Relaxed structures from a DFT study of a vacancy of Bi in free-standing monolayer BiOCl

They can include metastable forms and reference structures, such as a clean host or a free molecule. Learned potentials proposed many of the starting structures, and made any amorphous part.

A slab (Bi49Cl50O50, charge +1, net moment 2 μB), relaxed in r2SCAN+rVV10:
149
Lattice="19.2536 0 0 0 19.2536 0 0 0 21" pbc="T T F"
Cl 0.175 3.859 7.703
Cl 3.766 15.496 7.732
Cl 15.395 19.077 7.696
Cl 3.856 3.817 7.828
Cl 15.369 3.89 7.842
Cl 15.443 15.403 7.835
Cl 7.68 3.817 7.89
Cl 11.527 3.861 7.865
Cl 0.022 7.74 7.863
Cl 3.874 7.74 7.871
Cl 7.685 7.712 7.888
Cl 11.534 7.726 7.874
Cl 15.404 7.732 7.87
Cl 0.016 11.568 7.906
Cl 3.822 11.578 7.893
Cl 7.672 11.584 7.903
Cl 11.546 11.57 7.889
Cl 15.445 11.578 7.894
Cl 7.677 15.441 7.891
Cl 11.518 15.383 7.868
Cl 0.095 15.465 7.876
Cl 0.062 19.205 7.945
Cl 3.808 19.163 7.858
Cl 7.692 19.239 7.901
Cl 11.518 19.235 7.861
Bi 2.169 17.097 8.982
Bi 1.864 2.168 9.074
Bi 17.086 17.4 9.087
Bi 9.633 1.934 9.25
Bi 13.488 1.945 9.25
Bi 17.397 1.859 9.241
Bi 9.636 5.784 9.243
Bi 13.491 5.77 9.219
Bi 1.929 5.864 9.243
Bi 13.477 9.623 9.246
Bi 13.394 17.325 9.242
Bi 5.765 1.918 9.294
Bi 5.774 5.783 9.269
Bi 17.321 5.768 9.254
Bi 1.935 9.624 9.272
Bi 5.777 9.63 9.268
Bi 9.619 9.638 9.26
Bi 17.329 9.626 9.255
Bi 1.899 13.402 9.32
Bi 5.778 13.48 9.329
Bi 9.629 13.478 9.268
Bi 13.476 13.483 9.272
Bi 17.337 13.493 9.3
Bi 9.638 17.323 9.266
Bi 5.863 17.364 9.316
O 0.058 2.037 10.332
O 17.167 19.216 10.326
O 1.975 3.892 10.437
O 15.358 17.278 10.446
O 9.656 0.012 10.531
O 3.78 1.823 10.519
O 7.708 1.919 10.535
O 11.572 1.936 10.507
O 15.397 1.949 10.488
O 5.755 3.81 10.516
O 17.324 3.847 10.487
O 9.622 3.855 10.519
O 13.467 3.859 10.484
O 0.014 5.767 10.483
O 3.862 5.805 10.516
O 7.69 5.763 10.526
O 11.547 5.787 10.503
O 15.406 5.787 10.485
O 1.935 7.713 10.536
O 5.789 7.707 10.524
O 9.615 7.707 10.516
O 13.476 7.711 10.506
O 17.326 7.685 10.51
O 3.862 9.641 10.543
O 7.696 9.64 10.541
O 11.552 9.641 10.515
O 15.406 9.637 10.524
O 19.248 9.605 10.538
O 9.616 11.561 10.54
O 13.495 11.566 10.53
O 17.343 11.554 10.541
O 3.814 13.477 10.535
O 11.549 13.464 10.524
O 15.445 13.499 10.519
O 9.618 15.395 10.539
O 13.446 15.393 10.515
O 1.878 15.466 10.485
O 5.778 15.451 10.533
O 17.428 15.477 10.53
O 11.544 17.324 10.535
O 3.784 17.4 10.491
O 13.49 19.246 10.48
O 5.808 0.001 10.61
O 1.907 11.53 10.564
O 5.772 11.574 10.551
O 0.007 13.459 10.614
O 7.683 13.487 10.55
O 7.733 17.352 10.559
O 0.355 18.072 10.949
Bi 7.82 0.018 11.829
Bi 11.628 0.021 11.786
Bi 15.534 0.023 11.754
Bi 19.241 3.692 11.752
Bi 3.792 3.836 11.784
Bi 15.436 3.823 11.771
Bi 7.719 3.871 11.771
Bi 11.577 3.865 11.776
Bi 19.239 7.623 11.791
Bi 3.865 7.691 11.811
Bi 7.707 7.708 11.798
Bi 11.56 7.698 11.773
Bi 15.397 7.681 11.779
Bi 19.242 11.441 11.834
Bi 7.712 11.545 11.827
Bi 15.388 11.539 11.775
Bi 3.871 11.558 11.813
Bi 11.55 11.55 11.799
Bi 7.702 15.389 11.81
Bi 11.565 15.392 11.81
Bi 3.763 15.497 11.843
Bi 15.419 15.468 11.795
O 0.279 18.95 11.775
Bi 4.021 0.059 11.947
Bi 19.195 15.251 11.935
Cl 13.476 1.945 13.14
Cl 1.994 1.978 13.083
Cl 17.292 1.965 13.053
Cl 1.964 5.762 13.133
Cl 13.461 5.798 13.142
Cl 17.322 5.778 13.138
Cl 13.484 17.292 13.135
Cl 17.233 17.254 13.116
Cl 5.69 1.825 13.232
Cl 9.643 1.937 13.173
Cl 5.771 5.767 13.158
Cl 9.614 5.771 13.153
Cl 1.92 9.619 13.184
Cl 5.783 9.64 13.181
Cl 9.622 9.633 13.172
Cl 13.488 9.642 13.155
Cl 17.324 9.616 13.176
Cl 1.883 13.539 13.189
Cl 5.764 13.497 13.175
Cl 9.615 13.474 13.18
Cl 13.483 13.482 13.162
Cl 17.442 13.579 13.232
Cl 9.639 17.341 13.181
Cl 5.737 17.385 13.189
Cl 2.15 17.16 13.304

A slab (Bi49Cl50O50, charge +1, net moment 2 μB), relaxed in rev-vdW-DF2:
149
Lattice="19.3842 0 0 0 19.3842 0 0 0 21" pbc="T T F"
Cl 0.165 3.897 7.682
Cl 3.803 15.589 7.705
Cl 15.484 19.212 7.667
Cl 3.888 3.846 7.802
Cl 11.602 3.884 7.84
Cl 15.48 3.908 7.818
Cl 0.021 7.791 7.84
Cl 3.899 7.79 7.848
Cl 15.508 7.784 7.844
Cl 11.593 15.485 7.843
Cl 15.541 15.499 7.804
Cl 0.096 15.565 7.839
Cl 3.832 19.291 7.824
Cl 11.593 19.364 7.836
Cl 7.727 3.838 7.868
Cl 7.736 7.762 7.865
Cl 11.612 7.775 7.85
Cl 0.014 11.649 7.881
Cl 11.622 11.646 7.865
Cl 3.847 11.661 7.872
Cl 7.721 11.662 7.88
Cl 15.548 11.655 7.869
Cl 7.718 15.547 7.871
Cl 0.088 19.316 7.923
Cl 7.733 19.369 7.878
Bi 2.175 17.216 8.949
Bi 1.889 2.176 9.055
Bi 17.202 17.506 9.063
Bi 9.698 1.945 9.234
Bi 17.518 1.866 9.225
Bi 13.582 1.953 9.231
Bi 9.7 5.819 9.227
Bi 13.583 5.806 9.204
Bi 17.441 5.802 9.236
Bi 1.941 5.9 9.227
Bi 9.684 9.701 9.245
Bi 13.569 9.685 9.229
Bi 17.445 9.688 9.239
Bi 13.483 17.441 9.222
Bi 5.803 1.926 9.282
Bi 5.811 5.819 9.254
Bi 1.945 9.688 9.258
Bi 5.815 9.694 9.254
Bi 1.907 13.494 9.303
Bi 5.814 13.57 9.312
Bi 9.691 13.568 9.253
Bi 13.566 13.573 9.254
Bi 17.456 13.581 9.283
Bi 9.699 17.44 9.251
Bi 5.895 17.486 9.302
O 0.073 2.027 10.333
O 17.298 19.332 10.319
O 1.987 3.918 10.436
O 15.458 17.392 10.438
O 9.72 0.01 10.53
O 3.781 1.818 10.513
O 7.759 1.931 10.534
O 11.649 1.945 10.504
O 15.511 1.954 10.479
O 5.789 3.83 10.518
O 9.689 3.879 10.518
O 13.561 3.88 10.483
O 17.449 3.86 10.48
O 0.013 5.799 10.486
O 3.887 5.843 10.516
O 7.74 5.8 10.525
O 11.627 5.823 10.5
O 15.514 5.82 10.484
O 17.444 7.737 10.508
O 1.945 7.764 10.537
O 5.827 7.758 10.524
O 9.68 7.756 10.515
O 13.568 7.758 10.503
O 3.886 9.705 10.543
O 7.747 9.704 10.541
O 11.63 9.704 10.514
O 15.509 9.698 10.522
O 19.378 9.668 10.537
O 9.678 11.638 10.54
O 13.585 11.643 10.527
O 17.458 11.63 10.538
O 3.835 13.575 10.536
O 7.732 13.58 10.55
O 11.625 13.554 10.522
O 15.552 13.593 10.517
O 9.681 15.499 10.538
O 13.536 15.496 10.512
O 1.877 15.574 10.479
O 5.803 15.56 10.535
O 17.557 15.599 10.516
O 11.62 17.441 10.533
O 3.792 17.538 10.491
O 13.584 19.375 10.478
O 5.846 0.002 10.616
O 1.919 11.608 10.564
O 5.808 11.651 10.551
O 0.002 13.548 10.613
O 7.782 17.468 10.559
O 0.34 18.143 10.898
O 0.388 19.05 11.72
Bi 7.866 0.018 11.846
Bi 11.706 0.019 11.798
Bi 15.646 0.013 11.758
Bi 19.38 3.71 11.76
Bi 15.544 3.842 11.784
Bi 3.816 3.859 11.803
Bi 7.77 3.893 11.787
Bi 11.657 3.887 11.789
Bi 3.89 7.741 11.825
Bi 11.639 7.747 11.787
Bi 15.503 7.728 11.791
Bi 19.368 7.674 11.805
Bi 7.758 7.758 11.812
Bi 19.37 11.524 11.849
Bi 3.892 11.634 11.828
Bi 7.762 11.623 11.841
Bi 11.627 11.627 11.812
Bi 15.492 11.616 11.788
Bi 7.752 15.496 11.825
Bi 11.643 15.495 11.822
Bi 3.789 15.597 11.849
Bi 15.523 15.57 11.807
Bi 19.332 15.368 11.943
Bi 4.034 0.049 11.967
Cl 2.026 2.007 13.128
Cl 17.397 1.986 13.081
Cl 17.345 17.359 13.142
Cl 9.706 1.949 13.195
Cl 13.569 1.956 13.157
Cl 1.979 5.798 13.155
Cl 5.808 5.801 13.181
Cl 9.681 5.809 13.175
Cl 13.554 5.833 13.162
Cl 17.438 5.813 13.156
Cl 1.933 9.688 13.207
Cl 5.821 9.706 13.203
Cl 9.686 9.698 13.193
Cl 13.578 9.704 13.175
Cl 17.439 9.683 13.197
Cl 1.896 13.632 13.21
Cl 5.794 13.595 13.195
Cl 9.678 13.566 13.201
Cl 13.577 13.573 13.182
Cl 17.553 13.667 13.246
Cl 13.576 17.405 13.154
Cl 5.778 17.499 13.214
Cl 9.7 17.453 13.203
Cl 5.737 1.847 13.25
Cl 2.166 17.282 13.333

A slab (Bi49Cl50O50, net moment 1 μB), relaxed in rev-vdW-DF2:
149
Lattice="19.3842 0 0 0 19.3842 0 0 0 21" pbc="T T F"
Cl 0.133 3.893 7.697
Cl 3.928 15.42 7.684
Cl 15.486 19.239 7.684
Cl 3.849 3.832 7.81
Cl 7.725 3.839 7.845
Cl 11.594 3.875 7.831
Cl 15.461 3.909 7.81
Cl 7.744 7.744 7.839
Cl 0.001 7.773 7.82
Cl 3.885 7.762 7.822
Cl 11.611 7.766 7.832
Cl 15.488 7.778 7.828
Cl 3.867 11.601 7.82
Cl 7.747 11.63 7.836
Cl 11.633 11.642 7.84
Cl 19.371 11.62 7.83
Cl 15.534 11.654 7.843
Cl 0.058 15.535 7.771
Cl 7.756 15.515 7.826
Cl 11.61 15.488 7.823
Cl 15.547 15.527 7.797
Cl 0.045 19.36 7.8
Cl 3.86 19.351 7.788
Cl 7.733 19.374 7.838
Cl 11.595 19.369 7.82
Bi 2.128 17.21 8.852
Bi 1.841 2.097 9.119
Bi 17.255 17.542 9.092
Bi 9.678 1.927 9.233
Bi 13.571 1.941 9.244
Bi 17.497 1.878 9.231
Bi 5.791 5.795 9.246
Bi 9.682 5.802 9.225
Bi 13.568 5.8 9.208
Bi 17.43 5.796 9.241
Bi 1.927 5.854 9.229
Bi 1.934 9.665 9.23
Bi 5.811 9.676 9.227
Bi 9.682 9.692 9.228
Bi 13.566 9.689 9.22
Bi 17.442 9.687 9.223
Bi 1.918 13.486 9.23
Bi 5.811 13.559 9.241
Bi 9.69 13.569 9.23
Bi 13.574 13.587 9.242
Bi 9.69 17.442 9.238
Bi 5.86 17.469 9.236
Bi 13.502 17.451 9.226
Bi 5.769 1.905 9.259
Bi 17.468 13.597 9.254
O 17.34 19.348 10.349
O 0.014 2.065 10.351
O 1.889 15.528 10.377
O 15.477 17.411 10.436
O 3.783 17.495 10.397
O 9.695 -0.002 10.522
O 3.763 1.833 10.498
O 7.733 1.912 10.514
O 11.631 1.934 10.504
O 15.503 1.949 10.494
O 5.778 3.825 10.503
O 1.963 3.899 10.457
O 9.67 3.863 10.513
O 13.544 3.872 10.488
O 17.416 3.875 10.497
O 3.873 5.832 10.507
O 7.73 5.79 10.515
O 11.614 5.814 10.501
O 15.493 5.826 10.487
O 19.38 5.795 10.494
O 5.821 7.746 10.508
O 9.676 7.748 10.502
O 17.432 7.738 10.502
O 1.931 7.754 10.522
O 13.555 7.759 10.496
O 3.877 9.685 10.508
O 7.749 9.692 10.515
O 11.628 9.705 10.503
O 15.503 9.701 10.51
O 19.369 9.668 10.512
O 1.918 11.598 10.515
O 5.811 11.625 10.513
O 9.682 11.632 10.515
O 17.455 11.634 10.506
O 13.588 11.652 10.511
O 3.843 13.54 10.472
O 7.738 13.567 10.513
O 11.628 13.561 10.505
O 15.562 13.608 10.5
O 5.808 15.533 10.473
O 9.68 15.5 10.514
O 13.547 15.505 10.509
O 17.571 15.621 10.477
O 11.615 17.44 10.521
O 7.755 17.456 10.513
O 13.576 19.373 10.492
O 0.009 13.557 10.556
O 0.793 18.053 10.566
O 5.789 19.359 10.558
O 1.284 19.171 11.073
Bi 7.778 -0.001 11.809
Bi 11.675 0.009 11.792
Bi 15.666 0.016 11.77
Bi 19.36 3.728 11.778
Bi 3.808 3.827 11.811
Bi 15.523 3.848 11.795
Bi 7.736 3.866 11.777
Bi 11.632 3.876 11.786
Bi 3.877 7.729 11.801
Bi 7.747 7.746 11.791
Bi 11.627 7.745 11.776
Bi 15.494 7.736 11.782
Bi 19.363 7.692 11.789
Bi 3.888 11.621 11.778
Bi 7.753 11.619 11.799
Bi 11.625 11.63 11.79
Bi 15.502 11.629 11.768
Bi 19.376 11.566 11.801
Bi 7.735 15.492 11.78
Bi 11.639 15.498 11.803
Bi 3.799 15.564 11.765
Bi 15.547 15.575 11.791
Bi 3.843 19.364 11.837
Bi 0.004 15.454 11.864
Cl 17.353 2.016 13.125
Cl 17.411 17.377 13.096
Cl 5.735 17.456 13.144
Cl 5.712 1.834 13.18
Cl 9.672 1.932 13.186
Cl 2.023 2.042 13.156
Cl 13.542 1.951 13.168
Cl 1.97 5.813 13.162
Cl 5.806 5.801 13.181
Cl 9.668 5.805 13.174
Cl 13.531 5.84 13.173
Cl 17.413 5.832 13.172
Cl 1.929 9.691 13.187
Cl 5.817 9.698 13.187
Cl 9.685 9.698 13.183
Cl 13.571 9.716 13.172
Cl 17.433 9.7 13.185
Cl 1.902 13.616 13.153
Cl 5.78 13.586 13.16
Cl 9.676 13.562 13.185
Cl 13.588 13.581 13.173
Cl 17.573 13.688 13.194
Cl 9.673 17.437 13.186
Cl 13.582 17.398 13.156
Cl 2.147 17.188 13.316

A slab (Bi49Cl50O50, charge -1), relaxed in rev-vdW-DF2:
149
Lattice="19.3842 0 0 0 19.3842 0 0 0 21" pbc="T T F"
Cl 19.23 15.367 7.627
Cl 3.999 0.014 7.713
Cl 3.941 15.43 7.75
Cl 7.787 -0.002 7.809
Cl 11.658 0.001 7.847
Cl 19.373 0.005 7.808
Cl 11.646 3.849 7.82
Cl 3.901 3.916 7.811
Cl 7.775 3.881 7.808
Cl 19.239 3.876 7.77
Cl 7.773 7.75 7.794
Cl 11.639 7.748 7.804
Cl 3.869 7.755 7.803
Cl 15.5 7.763 7.81
Cl 19.358 7.758 7.815
Cl 3.88 11.598 7.77
Cl 7.785 11.613 7.78
Cl 11.644 11.638 7.792
Cl 15.493 11.642 7.804
Cl 19.348 11.615 7.797
Cl 7.799 15.496 7.788
Cl 11.655 15.522 7.824
Cl 15.472 15.521 7.812
Cl 15.505 0.003 7.922
Cl 15.512 3.834 7.862
Bi 1.944 17.499 9.142
Bi 5.769 1.931 9.219
Bi 9.677 1.935 9.226
Bi 5.799 5.798 9.212
Bi 9.684 5.81 9.216
Bi 13.576 5.812 9.247
Bi 1.933 9.671 9.208
Bi 5.819 9.675 9.2
Bi 9.694 9.683 9.204
Bi 13.566 9.681 9.22
Bi 17.45 9.686 9.224
Bi 1.98 13.549 9.16
Bi 13.545 13.548 9.206
Bi 5.83 13.561 9.177
Bi 9.689 13.566 9.204
Bi 17.456 13.553 9.183
Bi 17.493 17.334 9.171
Bi 5.802 17.455 9.194
Bi 9.688 17.451 9.22
Bi 1.882 1.886 9.272
Bi 13.58 1.962 9.259
Bi 17.538 2.031 9.295
Bi 1.935 5.788 9.26
Bi 17.446 5.833 9.26
Bi 13.594 17.466 9.256
O 0.042 17.165 10.186
O 2.052 19.345 10.345
O 3.904 13.527 10.438
O 0.01 13.597 10.442
O 2.013 15.452 10.448
O 7.743 1.934 10.5
O 11.612 1.927 10.523
O 3.873 1.962 10.514
O 0.003 2.075 10.463
O 1.965 3.901 10.542
O 5.823 3.887 10.493
O 9.69 3.876 10.499
O 13.547 3.871 10.512
O 17.401 3.903 10.545
O 3.88 5.837 10.494
O 7.759 5.819 10.491
O 11.627 5.814 10.508
O 19.373 5.805 10.524
O 15.492 5.859 10.515
O 1.933 7.748 10.5
O 5.823 7.759 10.49
O 9.698 7.75 10.486
O 13.55 7.762 10.504
O 17.446 7.772 10.519
O 0.002 9.693 10.497
O 3.873 9.687 10.471
O 7.767 9.684 10.475
O 11.626 9.693 10.494
O 15.501 9.698 10.495
O 1.936 11.636 10.461
O 5.833 11.609 10.471
O 9.701 11.626 10.478
O 13.558 11.627 10.492
O 17.445 11.636 10.492
O 7.768 13.554 10.476
O 11.627 13.574 10.496
O 15.478 13.563 10.498
O 5.841 15.48 10.454
O 9.693 15.506 10.491
O 13.571 15.499 10.509
O 17.384 15.503 10.488
O 3.896 17.397 10.469
O 7.746 17.442 10.486
O 11.627 17.449 10.521
O 5.786 19.375 10.48
O 9.672 19.378 10.508
O 13.551 0.01 10.574
O 15.52 1.903 10.592
O 15.505 17.468 10.569
O 17.524 19.256 10.747
Bi 0.11 15.542 11.643
Bi 3.885 11.628 11.74
Bi 15.457 15.447 11.735
Bi 3.727 19.35 11.744
Bi 7.679 -0.002 11.768
Bi 11.55 0.001 11.808
Bi 15.365 0.039 11.85
Bi 0.029 3.776 11.842
Bi 3.861 3.849 11.812
Bi 7.729 3.869 11.773
Bi 11.615 3.88 11.777
Bi 0.003 7.733 11.79
Bi 3.882 7.746 11.772
Bi 7.752 7.746 11.767
Bi 11.62 7.753 11.782
Bi 15.501 7.755 11.794
Bi 0.009 11.642 11.758
Bi 7.753 11.621 11.755
Bi 11.623 11.623 11.77
Bi 15.511 11.62 11.78
Bi 3.895 15.503 11.753
Bi 7.733 15.503 11.756
Bi 11.598 15.506 11.781
Bi 15.53 3.885 11.867
Cl 18.488 18.961 12.129
Cl 1.952 13.547 13.144
Cl 2.023 17.325 13.13
Cl 9.679 1.929 13.199
Cl 13.546 1.915 13.235
Cl 2.023 2.04 13.172
Cl 5.849 1.955 13.183
Cl 9.692 5.828 13.188
Cl 1.967 5.875 13.206
Cl 5.846 5.857 13.188
Cl 13.534 5.857 13.212
Cl 17.389 5.908 13.199
Cl 1.933 9.723 13.165
Cl 5.827 9.7 13.171
Cl 9.697 9.701 13.183
Cl 13.554 9.718 13.193
Cl 17.45 9.735 13.183
Cl 5.843 13.529 13.165
Cl 9.702 13.568 13.18
Cl 13.569 13.571 13.192
Cl 17.435 13.566 13.169
Cl 5.842 17.398 13.168
Cl 9.686 17.425 13.194
Cl 13.561 17.453 13.251
Cl 17.249 2.308 13.373

A slab (Bi49Cl50O50, charge -2, net moment 1 μB), relaxed in r2SCAN+rVV10:
149
Lattice="19.2536 0 0 0 19.2536 0 0 0 21" pbc="T T F"
Cl 0.022 0 7.793
Cl 3.962 0 7.783
Cl 15.363 3.894 7.836
Cl 19.209 3.941 7.77
Cl 19.209 15.313 7.769
Cl 15.363 15.359 7.835
Cl 7.728 0 7.867
Cl 11.548 0 7.864
Cl 15.405 0 7.888
Cl 3.897 3.897 7.855
Cl 7.724 3.863 7.863
Cl 11.546 3.855 7.865
Cl 3.857 7.717 7.868
Cl 7.715 7.709 7.862
Cl 11.549 7.706 7.864
Cl 15.389 7.722 7.865
Cl 19.248 7.726 7.868
Cl 3.857 11.536 7.868
Cl 7.715 11.544 7.862
Cl 11.548 11.547 7.864
Cl 15.388 11.531 7.864
Cl 19.248 11.526 7.867
Cl 3.897 15.357 7.855
Cl 7.724 15.391 7.863
Cl 11.545 15.399 7.865
Bi 17.392 2.021 9.209
Bi 17.393 17.232 9.208
Bi 1.88 1.862 9.285
Bi 5.744 1.916 9.282
Bi 9.62 1.919 9.282
Bi 13.494 1.925 9.289
Bi 1.918 5.753 9.297
Bi 5.764 5.764 9.277
Bi 9.625 5.773 9.28
Bi 13.487 5.775 9.285
Bi 17.339 5.799 9.288
Bi 1.917 9.627 9.293
Bi 5.771 9.627 9.282
Bi 9.628 9.627 9.278
Bi 13.48 9.627 9.289
Bi 17.336 9.627 9.301
Bi 1.918 13.501 9.296
Bi 5.765 13.49 9.277
Bi 9.624 13.481 9.279
Bi 13.487 13.479 9.284
Bi 17.34 13.455 9.287
Bi 5.744 17.338 9.282
Bi 9.62 17.335 9.282
Bi 13.494 17.329 9.289
Bi 1.881 17.392 9.284
O 17.23 0 10.327
O 2.052 0 10.408
O 19.228 2.035 10.393
O 19.228 17.219 10.392
O 5.758 0 10.536
O 9.624 0 10.545
O 13.487 0 10.547
O 7.7 1.923 10.543
O 11.555 1.921 10.543
O 15.416 1.936 10.521
O 3.862 1.957 10.544
O 9.631 3.849 10.541
O 13.47 3.849 10.534
O 1.945 3.857 10.546
O 5.794 3.863 10.536
O 17.295 3.877 10.516
O 3.856 5.793 10.534
O 7.711 5.783 10.543
O 11.55 5.775 10.549
O 15.392 5.8 10.54
O 19.249 5.77 10.538
O 1.924 7.698 10.549
O 5.784 7.708 10.546
O 9.632 7.703 10.54
O 3.85 9.627 10.543
O 7.708 9.627 10.539
O 11.547 9.627 10.548
O 5.784 11.546 10.545
O 13.467 11.546 10.55
O 1.924 11.556 10.549
O 9.631 11.551 10.54
O 3.856 13.461 10.534
O 7.711 13.471 10.542
O 11.55 13.478 10.548
O 15.392 13.454 10.539
O 19.249 13.483 10.537
O 1.945 15.397 10.546
O 5.794 15.39 10.535
O 9.631 15.405 10.541
O 13.47 15.404 10.533
O 17.295 15.376 10.515
O 3.861 17.297 10.544
O 7.7 17.331 10.543
O 11.555 17.333 10.542
O 15.416 17.318 10.52
O 13.467 7.707 10.551
O 17.328 7.708 10.559
O 0.002 9.627 10.557
O 15.398 9.627 10.55
O 17.328 11.546 10.558
Bi 3.712 0 11.788
Bi 7.659 0 11.799
Bi 11.552 0 11.8
Bi 15.448 0 11.811
Bi 0.01 3.702 11.791
Bi 3.829 3.827 11.82
Bi 7.687 3.846 11.801
Bi 15.429 3.826 11.81
Bi 11.553 3.85 11.798
Bi 0.007 7.669 11.814
Bi 3.851 7.692 11.805
Bi 7.699 7.699 11.802
Bi 11.549 7.701 11.81
Bi 15.4 7.693 11.817
Bi 0.007 11.584 11.813
Bi 3.851 11.562 11.805
Bi 7.699 11.555 11.802
Bi 11.549 11.553 11.809
Bi 15.4 11.561 11.816
Bi 3.829 15.427 11.82
Bi 7.687 15.408 11.801
Bi 11.553 15.403 11.798
Bi 15.429 15.428 11.809
Bi 0.01 15.552 11.791
Cl 17.257 1.967 13.126
Cl 17.257 17.286 13.124
Cl 9.638 1.926 13.216
Cl 13.497 1.907 13.21
Cl 1.99 2.014 13.164
Cl 5.807 1.953 13.216
Cl 1.943 5.803 13.216
Cl 5.807 5.803 13.223
Cl 9.635 5.778 13.222
Cl 13.458 5.789 13.224
Cl 17.298 5.79 13.21
Cl 1.932 9.627 13.219
Cl 5.79 9.627 13.222
Cl 9.63 9.627 13.227
Cl 13.46 9.627 13.231
Cl 17.322 9.627 13.224
Cl 5.806 13.45 13.223
Cl 1.943 13.451 13.215
Cl 9.635 13.476 13.222
Cl 13.457 13.465 13.224
Cl 17.298 13.463 13.209
Cl 1.99 17.238 13.165
Cl 5.807 17.301 13.215
Cl 9.638 17.327 13.216
Cl 13.497 17.346 13.21

A slab (Bi49Cl50O50, charge -2, net moment 1 μB), relaxed in rev-vdW-DF2:
149
Lattice="19.3842 0 0 0 19.3842 0 0 0 21" pbc="T T F"
Cl -0.001 -0.002 7.784
Cl 4.002 -0.001 7.758
Cl 7.776 0 7.844
Cl 11.607 0 7.844
Cl 3.924 3.924 7.829
Cl 7.769 3.886 7.835
Cl 11.614 3.885 7.834
Cl 15.459 3.925 7.83
Cl 0.001 4.002 7.758
Cl 0 7.776 7.844
Cl 3.884 7.769 7.835
Cl 7.761 7.761 7.826
Cl 11.622 7.762 7.826
Cl 15.5 7.77 7.835
Cl -0.001 11.607 7.844
Cl 3.884 11.614 7.835
Cl 7.762 11.62 7.826
Cl 11.622 11.62 7.826
Cl 15.498 11.613 7.835
Cl -0.001 15.383 7.759
Cl 3.924 15.458 7.829
Cl 7.771 15.499 7.834
Cl 11.613 15.5 7.835
Cl 15.458 15.461 7.83
Cl 15.383 19.382 7.759
Bi 9.693 9.692 9.248
Bi 1.896 1.896 9.286
Bi 5.791 1.929 9.268
Bi 9.693 1.928 9.268
Bi 13.596 1.928 9.27
Bi 17.49 1.895 9.281
Bi 1.929 5.791 9.268
Bi 5.807 5.806 9.259
Bi 9.693 5.81 9.256
Bi 13.579 5.806 9.258
Bi 17.457 5.788 9.27
Bi 1.928 9.692 9.268
Bi 5.811 9.693 9.256
Bi 13.574 9.692 9.255
Bi 17.457 9.692 9.268
Bi 1.929 13.597 9.27
Bi 5.807 13.579 9.258
Bi 9.692 13.575 9.256
Bi 13.58 13.579 9.259
Bi 17.458 13.595 9.268
Bi 1.896 17.492 9.281
Bi 5.788 17.458 9.27
Bi 9.692 17.457 9.268
Bi 13.594 17.456 9.268
Bi 17.491 17.489 9.286
O 2.065 0.002 10.404
O 17.32 -0.001 10.405
O 0.002 2.065 10.405
O 0.001 17.32 10.405
O 5.797 0.001 10.537
O 9.692 0 10.547
O 13.587 0 10.537
O 7.752 1.935 10.541
O 11.633 1.935 10.541
O 3.886 1.975 10.544
O 15.498 1.972 10.546
O 1.973 3.887 10.544
O 5.836 3.887 10.531
O 9.693 3.874 10.532
O 13.548 3.887 10.531
O 17.412 3.887 10.546
O 0.001 5.797 10.537
O 3.887 5.836 10.531
O 7.761 5.825 10.536
O 11.623 5.824 10.536
O 15.498 5.836 10.531
O 1.935 7.752 10.54
O 5.825 7.761 10.536
O 9.692 7.757 10.529
O 13.56 7.761 10.537
O 17.45 7.752 10.541
O 0 9.693 10.546
O 3.874 9.692 10.531
O 7.757 9.691 10.529
O 11.627 9.692 10.529
O 15.51 9.691 10.531
O 1.935 11.634 10.541
O 5.824 11.623 10.536
O 9.693 11.627 10.528
O 13.56 11.623 10.536
O 17.449 11.632 10.541
O 3.887 13.548 10.53
O 15.497 13.548 10.531
O 0 13.587 10.537
O 7.762 13.56 10.536
O 11.623 13.559 10.536
O 1.973 15.497 10.545
O 5.837 15.497 10.53
O 9.692 15.51 10.531
O 13.548 15.498 10.531
O 17.411 15.499 10.545
O 3.888 17.412 10.545
O 11.632 17.45 10.541
O 15.498 17.411 10.544
O 7.751 17.45 10.541
Bi 3.739 0.002 11.802
Bi 7.724 0.002 11.817
Bi 11.662 -0.001 11.817
Bi 15.647 0.001 11.802
Bi 0.001 3.738 11.802
Bi 3.862 3.863 11.839
Bi 7.747 3.872 11.813
Bi 11.639 3.872 11.811
Bi 15.524 3.861 11.84
Bi 0.001 7.723 11.817
Bi 3.871 7.747 11.812
Bi 15.512 7.746 11.811
Bi 7.753 7.754 11.806
Bi 11.632 7.753 11.808
Bi 3.872 11.639 11.811
Bi 7.753 11.633 11.808
Bi 11.632 11.632 11.806
Bi 15.514 11.639 11.812
Bi 0 11.662 11.816
Bi 3.861 15.525 11.84
Bi 7.746 15.513 11.811
Bi 11.638 15.514 11.812
Bi 15.524 15.524 11.839
Bi 0.003 15.647 11.802
Cl 9.691 1.944 13.233
Cl 2.048 2.048 13.21
Cl 5.855 1.972 13.235
Cl 13.527 1.97 13.236
Cl 17.339 2.043 13.209
Cl 5.849 5.849 13.242
Cl 9.691 5.83 13.236
Cl 13.534 5.849 13.242
Cl 1.969 5.856 13.235
Cl 17.415 5.857 13.236
Cl 1.943 9.692 13.233
Cl 5.83 9.691 13.237
Cl 9.691 9.691 13.237
Cl 13.553 9.691 13.236
Cl 17.441 9.692 13.232
Cl 1.971 13.526 13.236
Cl 5.849 13.533 13.241
Cl 13.533 13.534 13.241
Cl 17.411 13.527 13.235
Cl 9.692 13.553 13.236
Cl 2.046 17.336 13.21
Cl 17.336 17.337 13.21
Cl 5.857 17.413 13.236
Cl 9.692 17.442 13.233
Cl 13.526 17.414 13.236
